Relaxed surfaces of SrThAsP (F-43m)

Miller indices refer to the conventional cell with roughly a = 12.2 Å. A slab's termination, or an adsorbate's site, needn't be the most stable one. Unless it was free, the lattice is the bulk crystal's, which may come from another functional.

A (100) slab (8 As, 8 P, 8 Sr and 8 Th atoms), relaxed in r2SCAN+rVV10:
32
Lattice="8.623 0 0 0 8.623 0 0 0 24.9355" pbc="T T F"
As 1.986 0 7.787
As 6.637 0 7.787
Sr 4.312 2.155 7.877
Sr 4.312 6.468 7.877
Th 0 2.157 8.04
P 1.972 4.312 8.029
P 6.651 4.312 8.029
Th 0 6.466 8.04
Sr 2.138 0 10.949
Sr 6.485 0 10.949
P 0 2.301 10.854
Th 2.147 4.312 10.91
Th 6.476 4.312 10.91
P 0 6.322 10.854
As 4.312 2.268 11.028
As 4.312 6.355 11.028
As 2.268 4.312 13.908
As 6.355 4.312 13.908
Sr 0 2.138 13.986
Th 4.312 2.147 14.025
Sr 0 6.485 13.986
Th 4.312 6.476 14.025
P 2.301 0 14.082
P 6.322 0 14.082
Th 2.157 0 16.895
Th 6.466 0 16.895
P 4.312 1.972 16.907
P 4.312 6.651 16.907
As 0 1.986 17.149
Sr 2.155 4.312 17.059
Sr 6.468 4.312 17.059
As 0 6.637 17.149

A (100) slab (8 As, 8 P, 8 Sr and 8 Th atoms), relaxed in r2SCAN+rVV10:
32
Lattice="8.623 0 0 0 8.623 0 0 0 24.9808" pbc="T T F"
Sr 2.098 0 7.931
Sr 6.525 0 7.931
P 0 2.355 7.876
P 0 6.268 7.876
As 4.312 2.297 7.981
Th 2.085 4.312 8.031
Th 6.538 4.312 8.031
As 4.312 6.326 7.981
Sr 0 2.113 10.949
As 2.275 4.312 10.903
As 6.348 4.312 10.903
Sr 0 6.51 10.949
Th 4.312 2.1 10.964
Th 4.312 6.523 10.964
P 2.304 0 11.081
P 6.319 0 11.081
P 4.312 2.007 13.9
P 4.312 6.616 13.9
Th 2.211 0 14.017
Th 6.412 0 14.017
Sr 2.199 4.312 14.032
Sr 6.424 4.312 14.032
As 0 2.037 14.078
As 0 6.587 14.078
Th 0 2.226 16.95
Th 0 6.397 16.95
As 2.014 0 16.999
As 6.609 0 16.999
Sr 4.312 2.213 17.05
Sr 4.312 6.41 17.05
P 1.956 4.312 17.105
P 6.667 4.312 17.105
